Relaxed point defects in In3ScS6 (I41/amd)

Each is one defect in a periodic cell, named by the atoms that it adds and removes. Nearby atoms may have rearranged, and its site needn't be the most stable one. Unless it was free, the lattice is the bulk crystal's, which may come from another functional.

Sc in place of one S atom (In24S47Sc9, charge +1), loosely relaxed in r2SCAN+rVV10:
80
Lattice="-7.5542 -7.5542 0 7.5542 -7.5542 0 -3.7771 -3.7771 16.3877" pbc="T T T"
S -1.772 -9.408 0.02
S 1.764 -9.414 0.02
S -1.809 -13.255 0.062
S 1.798 -13.257 0.064
Sc -0.006 -11.345 0.179
In -3.758 -9.461 1.475
In 3.751 -9.465 1.473
S 0.005 -3.588 2.55
S -0.003 -11.805 2.619
S 0.005 -7.27 2.562
In 1.809 -5.547 2.638
In -1.792 -5.541 2.652
In -1.498 -13.97 2.773
S -3.72 -11.535 2.777
S -3.598 -7.428 2.84
S 3.606 -7.436 2.843
In -6.053 -6.417 2.792
S -3.829 -3.983 2.778
Sc -7.563 -9.008 3.868
In -3.71 -11.152 5.34
In 3.697 -11.152 5.337
S -2.034 -5.527 5.322
S 2.035 -5.529 5.318
S -2.059 -13.224 5.367
S -5.499 -5.663 5.375
S -5.665 -9.329 5.514
S 5.662 -9.348 5.522
In -3.695 -7.572 5.482
In 3.697 -7.575 5.487
S -1.968 -9.387 5.616
S 1.962 -9.38 5.619
In -0.006 -13.164 6.736
In 0.001 -5.628 6.71
S -3.803 -11.197 8.097
S 3.803 -11.198 8.093
Sc -1.877 -16.968 8.242
S -7.542 -11.194 8.185
S -0.004 -11.193 8.201
Sc -5.665 -9.404 8.244
Sc -1.899 -9.411 8.201
Sc 1.906 -9.416 8.21
S -7.553 -7.619 8.196
S -3.788 -7.605 8.159
S 0.007 -7.616 8.169
S 3.798 -7.613 8.162
In -3.781 -13.153 9.641
In -3.783 -5.596 9.641
S -1.858 -9.398 10.748
S -9.39 -9.43 10.753
S -5.705 -9.404 10.754
S 1.837 -9.423 10.756
In -7.53 -11.159 10.903
In -0.031 -11.14 10.913
In -7.565 -7.666 10.892
In 0.006 -7.678 10.874
S -5.826 -13.196 11.023
S -1.738 -13.192 11.029
S 1.698 -13.178 10.987
S -1.706 -5.633 10.977
S -0.003 -14.921 13.54
S -7.534 -11.488 13.543
S -0.027 -11.49 13.549
S -0.004 -7.364 13.531
S 3.778 -11.322 13.631
In -5.554 -5.619 13.638
In -2.005 -5.627 13.632
In -5.496 -13.253 13.707
In -2.072 -13.253 13.705
S -3.783 -7.431 13.747
S -3.784 -11.381 13.808
S -3.782 -15.082 13.898
In -7.608 -9.431 14.919
In 0.05 -9.424 14.909
Sc 3.772 -11.227 16.055
Sc -3.78 -7.457 16.247
Sc -3.778 -11.274 16.358
S -5.561 -9.34 16.358
S -1.994 -9.337 16.351
S -5.557 -5.56 16.37
S -2.001 -5.559 16.367

Sc in place of one S atom (In24S47Sc9, charge +3), relaxed in r2SCAN+rVV10:
80
Lattice="-7.5542 -7.5542 0 7.5542 -7.5542 0 -3.7771 -3.7771 16.3877" pbc="T T T"
S -1.811 -13.216 0.006
S 1.727 -5.653 0.044
S -1.877 -5.63 0.003
Sc 0.051 -15.039 0.063
Sc 0.007 -11.343 0.084
Sc -0.127 -7.47 0.184
Sc -0.104 -3.811 0.187
In -3.812 -9.407 1.475
In 3.748 -9.4 1.471
S -0.03 -15.035 2.593
In 1.704 -13.173 2.623
S -0.056 -11.344 2.617
In -1.772 -13.205 2.721
S -0.053 -7.484 2.664
In -1.807 -5.626 2.659
S -0.038 -3.789 2.676
S -3.819 -11.486 2.821
S -3.826 -7.358 2.834
In 1.696 -5.646 2.772
S -3.821 -3.898 2.834
S 3.737 -7.364 2.852
S -5.534 -5.653 5.331
S -2.12 -13.223 5.371
In -3.803 -11.185 5.443
S -2.114 -5.65 5.369
S 2.024 -5.666 5.409
In 3.721 -11.178 5.468
In -3.826 -7.673 5.457
In 3.719 -7.718 5.495
S -5.653 -9.454 5.579
S -1.979 -9.425 5.599
S 1.879 -9.451 5.664
S 5.563 -9.454 5.666
In -0.033 -13.172 6.655
In -0.063 -5.65 6.73
Sc -5.704 -9.503 8.058
Sc -1.955 -9.434 8.08
S -7.577 -7.669 8.124
S -3.806 -11.257 8.19
S 3.703 -11.252 8.233
Sc 1.827 -9.45 8.196
S -3.857 -7.665 8.19
S 3.739 -7.679 8.222
Sc -1.941 -1.94 8.194
S -7.587 -11.265 8.32
S -0.082 -11.254 8.252
S -0.077 -7.641 8.262
In -3.838 -13.251 9.653
In -3.826 -5.686 9.664
In -0.095 -15.154 10.661
S 1.72 -9.481 10.819
S -9.359 -9.388 10.837
S -5.767 -9.419 10.784
S -1.928 -9.441 10.786
In -0.029 -11.261 10.884
In 0.022 -7.635 10.906
In -7.684 -11.254 11.038
S 1.658 -13.288 11.123
S -5.85 -13.187 11.073
S -1.785 -13.21 11.108
S -1.811 -5.727 11.092
Sc -3.846 -9.368 12.323
S -0.076 -11.558 13.593
S -7.514 -11.409 13.622
S -0.105 -7.45 13.563
In -5.687 -13.253 13.741
In 2.08 -12.956 13.72
S -3.797 -14.948 13.821
In -2.108 -13.147 13.764
S -3.855 -11.292 13.836
S -3.877 -7.417 13.834
In -1.922 -5.515 13.783
S -3.701 -3.729 13.803
In -7.654 -8.731 14.542
In -0.045 -9.456 15.018
S -5.604 -5.639 16.33
S -1.981 -16.953 16.361
S -5.599 -13.21 16.375
S -2.037 -13.153 16.38
S -2.041 -5.708 16.386

Sc in place of one S atom (In24S47Sc9, charge +5), relaxed in r2SCAN+rVV10:
80
Lattice="-7.5542 -7.5542 0 7.5542 -7.5542 0 -3.7771 -3.7771 16.3877" pbc="T T T"
S 1.806 -13.23 0.033
Sc 0.003 -11.327 0.039
S -1.785 -9.424 0.043
S 1.797 -9.431 0.023
Sc -7.554 -7.567 0.047
S -1.796 -13.231 0.064
S -1.772 -5.663 0.112
S 1.773 -5.666 0.13
S -1.794 -1.91 0.062
S 1.791 -1.904 0.069
In -3.765 -9.437 1.503
In 3.763 -9.442 1.501
S 0.009 -11.392 2.632
S 0.005 -7.576 2.606
S -7.545 -7.545 2.644
In -1.694 -13.252 2.694
In 1.715 -13.25 2.665
In -1.84 -5.672 2.728
In 1.853 -5.675 2.74
S 0.006 -3.877 2.797
S -3.72 -11.498 2.904
S -3.781 -7.413 2.945
S 3.792 -7.419 2.945
S -3.822 -3.946 2.904
Sc 0.004 -7.678 5.025
S -2.034 -13.225 5.405
S -1.753 -5.763 5.398
S 1.757 -5.766 5.404
S -5.521 -5.668 5.398
In 0.002 -3.65 5.423
In -3.63 -11.237 5.464
In 3.645 -11.247 5.47
S -5.505 -9.56 5.623
S 5.508 -9.561 5.63
In -3.76 -7.563 5.562
In 3.758 -7.575 5.56
S -1.85 -9.318 5.797
S 1.852 -9.326 5.795
In 0.003 -13.191 6.833
S 0.004 -3.722 8.032
S -3.863 -11.394 8.144
S -7.55 -7.663 8.204
S -3.773 -7.729 8.18
S 3.774 -7.736 8.181
S -3.69 -3.836 8.151
S -0.001 -11.166 8.258
Sc -9.351 -9.517 8.312
Sc -5.751 -9.516 8.304
Sc -2.108 -9.692 8.395
Sc 2.103 -9.692 8.395
In -3.781 -13.346 9.747
In -3.772 -5.789 9.752
S -9.39 -9.492 10.811
S -5.695 -9.494 10.801
S -1.82 -9.405 10.815
S 1.81 -9.399 10.818
S -5.875 -13.258 11.028
S -1.7 -13.25 11.043
In -7.545 -11.201 10.976
In 0.001 -11.211 11
In -7.541 -7.739 10.973
S -1.685 -5.699 11.043
S 1.709 -13.245 11.058
In -0.01 -7.713 11.229
S 0.022 -14.957 13.591
S -7.534 -11.517 13.593
S -0.019 -11.517 13.597
In -2.037 -13.263 13.707
In -5.503 -13.204 13.726
S -0.02 -7.381 13.723
In -5.521 -5.679 13.74
In -2.05 -5.629 13.742
S -3.753 -11.364 13.789
S -3.758 -7.521 13.846
S -3.801 -15.051 13.85
S -3.8 -3.843 13.859
In -7.533 -9.455 14.957
In -0.011 -9.497 15.004
Sc -3.774 -11.344 16.264
Sc -3.775 -7.533 16.319

Sc in place of one S atom (In24S47Sc9, charge -1), loosely relaxed in r2SCAN+rVV10:
80
Lattice="-7.5542 -7.5542 0 7.5542 -7.5542 0 -3.7771 -3.7771 16.3877" pbc="T T T"
Sc -0.054 -7.65 0.019
S -1.827 -5.798 0.038
S 1.734 -5.719 0.016
S 1.785 -13.252 0.094
Sc -0.042 -11.442 0.072
Sc -7.561 -7.579 0.138
S 5.695 -5.776 0.076
S 1.668 -9.55 0.259
In -3.838 -9.484 1.443
In 3.777 -9.504 1.503
S -7.554 -7.604 2.64
S -0.01 -7.527 2.637
S -0.097 -3.828 2.555
In 1.697 -13.216 2.669
S -0.127 -11.464 2.662
In -1.767 -5.735 2.665
In 1.662 -5.652 2.697
In -1.774 -13.342 2.761
S -3.849 -11.548 2.833
S -3.835 -7.444 2.831
S 3.755 -7.436 2.862
S -3.776 -3.997 2.881
S -2.106 -13.278 5.399
In -3.873 -11.208 5.443
In -3.895 -7.767 5.432
S -5.55 -5.712 5.369
S -2.112 -5.736 5.361
S 2.008 -5.721 5.354
In 3.817 -11.244 5.5
S 1.926 -9.509 5.501
In 3.78 -7.753 5.494
S -5.724 -9.492 5.639
S -2.018 -9.477 5.575
S 5.617 -9.477 5.71
In -0.055 -5.676 6.706
In -0.044 -13.402 6.76
Sc 1.832 -9.481 7.966
S -3.835 -11.282 8.09
Sc -1.948 -9.498 8.111
S -3.855 -7.712 8.145
S -0.044 -11.304 8.158
S 3.715 -11.27 8.18
Sc -5.764 -9.528 8.237
S -0.055 -7.696 8.179
S 3.71 -7.699 8.183
Sc 5.631 -9.453 8.287
S -0.098 -3.769 8.272
S -7.577 -7.678 8.418
In -3.828 -13.19 9.644
In -3.802 -5.767 9.59
S 1.653 -9.397 10.564
S -5.675 -9.657 10.727
S -1.963 -9.466 10.709
In -0.282 -11.319 10.816
S -9.513 -9.602 10.87
In -0.207 -7.682 10.928
S -5.885 -13.341 11.011
S -1.839 -13.287 11.008
In -7.543 -11.267 11.065
S -1.809 -5.7 11.057
S 2.013 -12.827 11.237
In -7.529 -7.827 11.386
In 3.012 -10.526 12.225
S 0.575 -11.24 13.375
In -5.403 -13.186 13.628
S -7.434 -11.595 13.622
S -0.065 -7.461 13.552
Sc 1.306 -13.79 13.656
In -2.067 -5.832 13.717
S -4.03 -7.455 13.81
S -3.911 -15.224 13.86
In -1.777 -13.58 13.88
S -3.502 -11.573 13.9
S -3.15 -3.586 14.024
In -7.485 -9.053 14.588
In -0.076 -9.489 14.958
S -5.718 -5.719 16.216
S -5.622 -13.318 16.384
Sc -3.936 -7.662 16.37
S -2.08 -5.783 16.383

Sc in place of one S atom (In24S47Sc9, charge -3), relaxed in r2SCAN+rVV10:
80
Lattice="-7.5542 -7.5542 0 7.5542 -7.5542 0 -3.7771 -3.7771 16.3877" pbc="T T T"
Sc 0.009 -3.687 0.024
Sc -0.062 -15.008 0.111
S -1.782 -13.067 0.097
S 1.824 -13.132 0.058
Sc 0.078 -11.236 0.052
S -1.714 -5.581 0.091
S -5.764 -9.317 0.159
In -3.66 -9.403 1.478
In 3.823 -9.44 1.482
S 0.019 -7.548 2.502
S 0.013 -14.922 2.649
S 0.063 -11.277 2.612
In 1.774 -5.746 2.627
S 0.079 -3.838 2.584
S -3.801 -11.508 2.737
In -1.707 -13.071 2.835
In 1.801 -13.13 2.75
S -3.71 -7.368 2.807
S 3.845 -7.375 2.78
S -3.695 -3.95 2.818
In -1.638 -5.664 2.858
S 1.928 -5.841 5.198
S -5.367 -5.734 5.341
S -2.101 -13.286 5.379
In -4.249 -11.278 5.378
S -2.069 -9.918 5.43
S 1.959 -9.581 5.406
S -5.786 -9.335 5.426
In -3.636 -7.9 5.4
In 3.78 -7.794 5.425
S -1.962 -5.81 5.414
In -3.62 -3.738 5.535
S -1.869 -1.943 5.469
In 0.058 -13.279 6.531
In 0.136 -6.128 7.192
Sc -2.454 -10.666 7.897
Sc 2.133 -9.646 7.9
S -3.509 -8.384 7.917
S -4.475 -11.844 7.97
S 0.041 -11.258 8.01
Sc -5.74 -9.616 8.024
S 3.738 -7.729 8.039
Sc 5.66 -9.407 8.058
S -7.488 -7.623 8.081
S -3.677 -3.762 8.162
S -0.148 -3.706 8.208
Sc -1.01 -8.358 9.048
In -3.194 -6.034 9.587
S 1.324 -9.145 10.209
S -2.187 -9.896 10.428
S -5.644 -9.159 10.625
S -1.727 -16.745 10.655
In 0.129 -14.942 10.74
In -0.024 -11.227 10.793
In -3.897 -15.051 10.85
S -1.712 -13.173 10.95
S 1.936 -13.021 10.894
In -7.413 -10.907 10.94
S -5.748 -12.862 11.109
In -0.276 -6.773 11.141
S -1.931 -4.831 11.52
S 0.103 -14.778 13.548
In -1.913 -13.06 13.528
S 0.093 -11.279 13.473
In -5.414 -5.517 13.476
In -5.464 -12.945 13.641
S -7.443 -11.212 13.748
S 0.042 -7.147 13.708
S -3.632 -11.22 13.826
S -3.732 -14.843 13.868
S -3.644 -7.274 13.857
S 3.683 -11.138 14.01
In -1.968 -5.319 13.965
In 0.083 -9.296 14.908
In -7.466 -9.167 15.033
S -1.889 -13.145 16.326
S -5.501 -13.14 16.355
Sc -3.703 -11.258 16.354
S -1.941 -9.349 16.354
S -5.557 -5.601 16.365

Sc in place of one S atom (In24S47Sc9, charge +4, atomic moments summing to 0.7 μB), relaxed in r2SCAN+rVV10:
80
Lattice="-7.5542 -7.5542 0 7.5542 -7.5542 0 -3.7771 -3.7771 16.3877" pbc="T T T"
S 1.805 -13.231 0.033
Sc 0.001 -11.337 0.032
S -1.785 -9.433 0.03
S 1.792 -9.441 0.019
Sc -7.554 -7.567 0.047
S -1.794 -1.912 0.048
S -1.798 -13.234 0.07
S -1.784 -5.681 0.085
S 1.779 -5.682 0.109
S 1.79 -1.906 0.052
In -3.768 -9.443 1.488
In 3.766 -9.449 1.49
S 0.009 -15.095 2.644
S 0.011 -11.392 2.62
S 0.006 -7.594 2.609
In -1.698 -13.247 2.713
In 1.72 -13.247 2.681
In -1.838 -5.681 2.716
In 1.855 -5.685 2.73
S 0.01 -3.912 2.669
S -3.724 -11.492 2.903
S -3.782 -7.415 2.905
S 3.795 -7.422 2.911
S -3.815 -3.942 2.904
Sc 0.003 -7.695 5.036
S -2.037 -13.22 5.408
S -1.782 -5.792 5.392
S 1.788 -5.795 5.398
S -5.516 -5.665 5.4
In -0.001 -3.637 5.401
In -3.659 -11.252 5.485
In 3.666 -11.261 5.491
In -3.722 -7.589 5.548
S -5.486 -9.525 5.647
In 3.724 -7.597 5.551
S 5.489 -9.528 5.656
S -1.806 -9.38 5.808
S 1.807 -9.383 5.81
In 0.004 -13.165 6.822
S -7.554 -11.249 8.14
S -3.87 -11.397 8.169
S -3.756 -7.729 8.191
S 3.757 -7.732 8.195
S -7.553 -7.644 8.207
S -3.684 -3.842 8.178
S 0 -11.178 8.302
Sc -9.358 -9.502 8.338
Sc -5.749 -9.502 8.327
Sc -2.111 -9.695 8.389
Sc 2.109 -9.696 8.391
In -3.783 -13.365 9.761
In -3.765 -5.813 9.765
S -9.41 -9.443 10.844
S -5.678 -9.449 10.832
S -1.818 -9.388 10.814
S 1.809 -9.382 10.818
In -7.547 -11.164 10.903
S -5.874 -13.241 11.038
In 0.001 -11.192 11.008
In -7.54 -7.719 10.969
S -1.703 -13.233 11.055
S 1.713 -13.231 11.066
S -1.683 -5.681 11.052
In -0.01 -7.695 11.224
S 0.02 -14.953 13.599
S -7.538 -11.511 13.56
S -0.013 -11.519 13.599
In -2.037 -13.267 13.705
In -5.508 -13.195 13.716
S -0.016 -7.38 13.724
In -5.511 -5.688 13.728
In -2.047 -5.621 13.734
S -3.807 -15.049 13.845
S -3.749 -11.366 13.793
S -3.746 -7.517 13.833
S -3.803 -3.835 13.862
In -7.543 -9.469 14.94
In -0.005 -9.499 14.999
Sc -3.775 -11.348 16.269
Sc -3.78 -7.547 16.329

In in place of one S atom (In25S47Sc8, charge +1), loosely relaxed in r2SCAN+rVV10:
80
Lattice="-7.5542 -7.5542 0 7.5542 -7.5542 0 -3.7771 -3.7771 16.3877" pbc="T T T"
Sc -0.015 -11.326 0.004
In 3.763 -9.365 1.446
In -3.766 -9.362 1.454
S 0.012 -15.068 2.547
S -0.004 -7.433 2.534
S 0.015 -3.763 2.521
S -0.003 -11.39 2.572
In -1.745 -5.583 2.624
In 1.756 -5.597 2.62
In -1.725 -13.24 2.679
In 1.733 -13.23 2.675
S -3.699 -11.416 2.803
S -3.849 -3.86 2.803
S -3.745 -7.338 2.864
S 3.753 -7.344 2.863
S -2.122 -5.468 5.218
S 2.129 -5.468 5.218
S -2.047 -13.146 5.37
In -3.666 -11.099 5.414
In 3.675 -11.099 5.417
S -5.498 -5.59 5.37
S -5.433 -9.332 5.6
S 5.438 -9.329 5.605
In -3.633 -7.56 5.558
In 3.639 -7.56 5.562
S -1.767 -9.298 5.94
S 1.776 -9.301 5.936
In 0.002 -5.423 6.516
In 0.004 -13.18 6.709
In 0.009 -7.964 7.424
S -7.548 -11.108 8.114
Sc -1.874 -16.935 8.172
S -3.916 -11.385 8.151
Sc -5.67 -9.38 8.169
S -7.55 -7.605 8.194
S -3.631 -3.832 8.152
S -3.634 -7.699 8.266
S 3.635 -7.704 8.27
S 0.001 -11.337 8.361
Sc -2.072 -9.795 8.543
Sc 2.076 -9.801 8.549
In -3.782 -13.29 9.752
In -3.771 -5.739 9.756
S -9.397 -9.47 10.727
S -5.705 -9.471 10.726
In 0.009 -7.837 10.685
In -7.551 -11.204 10.835
In -7.55 -7.756 10.942
S -5.9 -13.29 10.959
S 1.881 -9.55 10.988
S -1.872 -9.541 10.983
S -1.649 -5.738 10.953
S -1.716 -13.275 11.066
S 1.714 -13.273 11.066
In -0.002 -11.254 11.101
S 0.005 -7.418 13.443
S -7.554 -11.516 13.486
S -0.007 -14.961 13.553
In -2.011 -5.706 13.637
In -5.54 -13.261 13.656
In -2.08 -13.267 13.71
S -0.003 -11.568 13.661
In -5.49 -5.704 13.716
S -3.802 -15.098 13.818
S -3.802 -11.418 13.766
S -3.758 -7.53 13.792
S -3.753 -3.865 13.773
In -7.564 -9.483 14.877
In 0.018 -9.403 14.872
S -5.581 -13.201 16.344
Sc -11.314 -11.321 16.345
S -1.969 -9.426 16.349
S -1.947 -5.643 16.335
S -5.578 -17.001 16.38
S -1.971 -16.989 16.378
S -2.007 -13.206 16.381
Sc -3.788 -11.313 16.352
S -5.578 -9.413 16.352
Sc -3.754 -7.527 16.356
S -5.565 -5.65 16.385

In in place of one S atom (In25S47Sc8, charge +3), relaxed in r2SCAN+rVV10:
80
Lattice="-7.5542 -7.5542 0 7.5542 -7.5542 0 -3.7771 -3.7771 16.3877" pbc="T T T"
S -1.779 -9.459 0.011
S 1.777 -9.459 0.005
S -1.803 -5.65 0.042
S 1.801 -5.647 0.037
S -1.777 -13.277 0.055
S 1.778 -13.277 0.054
In -3.79 -9.391 1.396
In 3.783 -9.39 1.397
S 0.003 -11.552 2.591
S 0.002 -7.479 2.576
S -0.002 -3.782 2.577
In -1.935 -13.06 2.688
In 1.939 -13.064 2.686
In -1.743 -5.681 2.728
In 1.747 -5.68 2.721
S -3.867 -11.412 2.835
S -3.849 -7.382 2.844
S 3.849 -7.379 2.842
S -3.686 -3.858 2.836
In -7.551 -8.774 3.707
S -2.041 -13.243 5.311
S -5.509 -5.687 5.311
S -2.062 -5.651 5.34
S 2.066 -5.648 5.339
In -3.782 -11.198 5.527
In 3.784 -11.199 5.524
In -3.768 -7.691 5.527
In 3.775 -7.689 5.527
S -1.981 -9.453 5.603
S 1.986 -9.452 5.596
S -5.666 -9.429 5.624
S 5.669 -9.429 5.619
In 0.001 -13.192 6.726
In 0.002 -5.653 6.724
S -7.549 -11.232 8.208
S -3.793 -11.237 8.172
S 0.005 -11.229 8.189
S 3.798 -11.238 8.168
Sc -1.887 -9.436 8.205
Sc 1.897 -9.434 8.197
S -7.552 -7.633 8.197
S -3.789 -7.639 8.174
S 0.007 -7.644 8.173
S 3.795 -7.635 8.175
Sc -9.428 -9.432 8.27
Sc -5.673 -9.432 8.278
In -3.78 -13.213 9.687
In -3.777 -5.661 9.681
S 1.854 -9.453 10.748
S -9.4 -9.452 10.785
S -5.718 -9.439 10.797
S -1.838 -9.438 10.755
In -7.55 -11.183 10.913
In -0.002 -11.168 10.895
In -7.57 -7.711 10.904
In 0.019 -7.725 10.878
S -5.843 -13.228 11.036
S -1.714 -13.217 11.033
S 1.693 -13.231 11.006
S -1.694 -5.684 11.004
S -0.028 -14.956 13.576
S -7.568 -11.529 13.567
S 0.005 -11.522 13.558
S 0.019 -7.412 13.563
In -5.545 -5.708 13.622
In -2.02 -5.724 13.613
S -3.775 -3.831 13.607
In -5.518 -13.235 13.666
In -2.053 -13.223 13.654
S -3.779 -15.092 13.821
S -3.788 -11.393 13.819
S -3.787 -7.513 13.8
In -7.543 -9.47 14.911
In -0.008 -9.47 14.912
Sc 3.778 -11.308 15.997
Sc -3.779 -15.117 16.319
Sc -3.781 -7.548 16.328
Sc -3.776 -11.318 16.361
S -5.516 -5.604 16.381
S -2.039 -5.61 16.373

In in place of one S atom (In25S47Sc8, charge +5), relaxed in r2SCAN+rVV10:
80
Lattice="-7.5542 -7.5542 0 7.5542 -7.5542 0 -3.7771 -3.7771 16.3877" pbc="T T T"
S 1.805 -13.23 0.026
Sc 0.006 -11.325 0.039
S -1.784 -9.424 0.043
S 1.8 -9.431 0.022
Sc -7.553 -7.568 0.04
S -1.793 -13.23 0.058
S -1.768 -5.664 0.102
S 1.77 -5.666 0.121
S -1.794 -1.91 0.054
S 1.793 -1.904 0.061
In -3.768 -9.432 1.503
In 3.77 -9.435 1.501
S 0.01 -11.388 2.631
S -7.544 -7.543 2.639
S 0.005 -7.524 2.597
In -1.693 -13.252 2.686
In 1.716 -13.248 2.655
In -1.832 -5.659 2.72
In 1.845 -5.662 2.731
S 0.006 -3.844 2.799
S -3.722 -11.497 2.898
S -3.785 -7.407 2.937
S 3.797 -7.414 2.94
S -3.821 -3.944 2.897
In 0.002 -7.733 5.056
S -2.022 -13.22 5.403
S -1.773 -5.759 5.397
S 1.787 -5.751 5.401
S -5.53 -5.666 5.395
In -0.003 -3.645 5.412
In -3.682 -11.282 5.467
In 3.675 -11.282 5.469
S -5.515 -9.562 5.634
S 5.51 -9.565 5.644
In -3.777 -7.564 5.554
In 3.781 -7.566 5.556
S -1.891 -9.309 5.802
S 1.89 -9.31 5.807
In 0.004 -13.184 6.848
S 0.002 -3.72 8.039
S -3.86 -11.393 8.153
S -7.551 -7.663 8.208
S -3.783 -7.724 8.184
S 3.784 -7.731 8.188
S -3.694 -3.833 8.157
S 0 -11.145 8.251
Sc -9.352 -9.517 8.327
Sc -5.752 -9.516 8.316
Sc -2.115 -9.681 8.403
Sc 2.111 -9.68 8.412
In -3.78 -13.349 9.754
In -3.774 -5.792 9.756
S -9.39 -9.498 10.823
S -5.693 -9.498 10.81
S -1.82 -9.406 10.823
S 1.81 -9.403 10.833
S -5.876 -13.261 11.03
S -1.697 -13.252 11.044
In -7.542 -11.209 10.959
In -0.001 -11.213 10.999
In -7.541 -7.747 10.983
S -1.685 -5.702 11.042
S 1.705 -13.246 11.056
In -0.01 -7.715 11.236
S 0.023 -14.958 13.593
S -7.533 -11.518 13.586
S -0.021 -11.518 13.597
In -2.036 -13.266 13.707
In -5.507 -13.207 13.732
S -0.022 -7.379 13.727
In -5.521 -5.675 13.734
In -2.051 -5.62 13.738
S -3.8 -15.051 13.849
S -3.754 -11.366 13.776
S -3.757 -7.516 13.838
S -3.802 -3.836 13.853
In -7.531 -9.458 14.954
In -0.01 -9.497 15.003
Sc -3.771 -11.348 16.243
Sc -3.774 -7.533 16.312

In in place of one S atom (In25S47Sc8, charge -1), loosely relaxed in r2SCAN+rVV10:
80
Lattice="-7.5542 -7.5542 0 7.5542 -7.5542 0 -3.7771 -3.7771 16.3877" pbc="T T T"
S -1.756 -9.562 0.011
Sc 0.05 -7.681 0.118
S -5.808 -5.834 0.126
S 1.83 -5.782 0.094
Sc 0.019 -3.887 0.06
S 1.823 -1.977 0.067
Sc -0.025 -0.131 0.094
S -1.724 -5.837 0.178
S -1.736 -2.005 0.165
In -3.736 -9.461 1.505
In 3.747 -9.469 1.504
S 0.052 -11.361 2.526
S -0.056 -15.066 2.672
In -1.714 -13.169 2.667
S 0.048 -7.636 2.668
S 0.063 -3.93 2.654
In 1.717 -13.27 2.751
S -3.754 -11.523 2.842
S 3.814 -7.398 2.84
In -1.681 -5.756 2.775
In 1.76 -5.773 2.767
S -3.77 -4 2.82
S -3.775 -7.422 2.88
S -2.053 -13.168 5.335
In 3.779 -11.129 5.4
S -2.079 -5.657 5.368
S -5.495 -5.642 5.368
S 2.096 -5.648 5.381
In -3.804 -11.121 5.455
In -3.813 -7.697 5.534
In 3.844 -7.682 5.478
S -5.659 -9.406 5.642
S -1.952 -9.403 5.599
S 1.963 -9.377 5.552
S 5.65 -9.437 5.581
In -0.014 -13.181 6.702
In 0.003 -5.595 6.671
S -3.803 -11.169 8.116
S 0.002 -11.162 8.12
S 3.747 -11.212 8.062
Sc 1.895 -9.374 8.115
S -0.002 -7.587 8.146
S 3.794 -7.593 8.145
S -7.552 -11.236 8.219
Sc -5.688 -9.404 8.244
Sc -1.901 -9.377 8.161
S -7.603 -7.611 8.193
S -3.795 -7.603 8.207
Sc -1.905 -1.913 8.151
In -3.902 -13.136 9.589
In -3.787 -5.549 9.648
S -2.011 -17.1 10.653
S -1.79 -9.408 10.708
S 1.892 -9.339 10.674
In -0.249 -15.207 10.795
In 0.102 -11.104 10.805
S -5.81 -9.439 10.771
In 0.01 -7.654 10.837
S 1.715 -13.119 10.911
S -1.846 -13.002 10.879
S -5.871 -13.173 11.042
In -7.647 -11.145 10.978
S -1.745 -5.669 11.039
In -2.206 -12.762 13.426
S -0.077 -11.377 13.466
In -7.444 -7.484 13.494
S 0.08 -7.438 13.528
S -7.6 -11.631 13.607
In -5.534 -13.263 13.71
In -5.441 -5.695 13.705
In -2.01 -5.74 13.733
S -3.541 -14.901 13.757
S -4.022 -11.225 13.908
S -3.607 -7.628 13.922
S -3.766 -3.892 13.894
In -0.048 -9.431 14.934
In -7.544 -9.611 15.103
S -1.868 -13.306 16.241
S -5.546 -17.04 16.349
Sc -3.69 -15.201 16.352

In in place of one S atom (In25S47Sc8, charge -3), loosely relaxed in r2SCAN+rVV10:
80
Lattice="-7.5542 -7.5542 0 7.5542 -7.5542 0 -3.7771 -3.7771 16.3877" pbc="T T T"
Sc -0.016 -11.398 0.009
Sc 0.015 -3.853 0.006
S -1.835 -13.277 0.084
S 1.725 -13.339 0.125
S -1.814 -9.483 0.063
S 1.759 -9.518 0.141
Sc 0.037 -7.64 0.092
S -1.734 -5.787 0.132
S 1.832 -5.732 0.083
S -1.768 -1.971 0.112
S 1.802 -1.93 0.059
Sc -0.046 -0.077 0.078
In 3.786 -9.463 1.518
In -3.785 -9.44 1.53
S -0.041 -11.432 2.628
S 0.034 -3.865 2.626
S -0.025 -15.131 2.665
In -1.736 -13.277 2.738
In 1.684 -13.272 2.736
S 0.014 -7.563 2.68
In -1.695 -5.699 2.739
In 1.731 -5.715 2.734
S -3.775 -11.522 2.842
S -3.784 -3.994 2.834
S -3.786 -7.388 2.872
S 3.775 -7.404 2.878
S -2.058 -13.205 5.377
In -3.77 -11.119 5.411
In 3.769 -11.124 5.403
S -5.51 -5.649 5.369
S -2.083 -5.647 5.354
S 2.086 -5.648 5.358
In -3.805 -7.692 5.501
In 3.798 -7.69 5.522
S -5.639 -9.417 5.573
S -1.929 -9.388 5.559
S 1.929 -9.392 5.565
S 5.632 -9.418 5.574
In -0.002 -5.634 6.646
In -0.005 -13.204 6.744
S -3.765 -11.187 8.036
S 3.771 -11.192 8.032
S -0.002 -11.176 8.135
Sc -1.887 -9.384 8.132
Sc 1.892 -9.392 8.14
S 0.007 -7.598 8.144
S -7.551 -11.252 8.152
Sc -5.665 -9.441 8.171
S -7.553 -7.641 8.215
S -3.779 -7.606 8.156
S 3.78 -7.611 8.169
Sc -1.885 -1.89 8.17
In -3.818 -13.091 9.602
In -3.727 -5.542 9.597
S -9.466 -9.603 10.643
S -5.635 -9.605 10.643
S -1.843 -9.385 10.666
S 1.84 -9.393 10.671
S 1.796 -13.079 10.845
S -1.792 -13.081 10.861
In -7.553 -11.206 10.909
In -0.006 -11.145 10.871
In -7.546 -7.762 10.884
In 0.002 -7.689 10.88
S -5.833 -13.229 11.014
S -1.714 -5.676 11.012
S 0.009 -11.232 13.462
S 0.006 -7.35 13.533
In 0 -14.835 13.565
In -2.086 -13.151 13.617
S -7.55 -11.565 13.572
In -5.453 -5.612 13.585
In -5.537 -13.223 13.723
In -2.005 -5.673 13.722
S -3.94 -15.114 13.906
S -3.816 -11.384 13.899
S -3.603 -7.568 13.901
S -3.732 -3.839 13.886
In -0.002 -9.358 14.916
In -7.555 -9.499 15.025
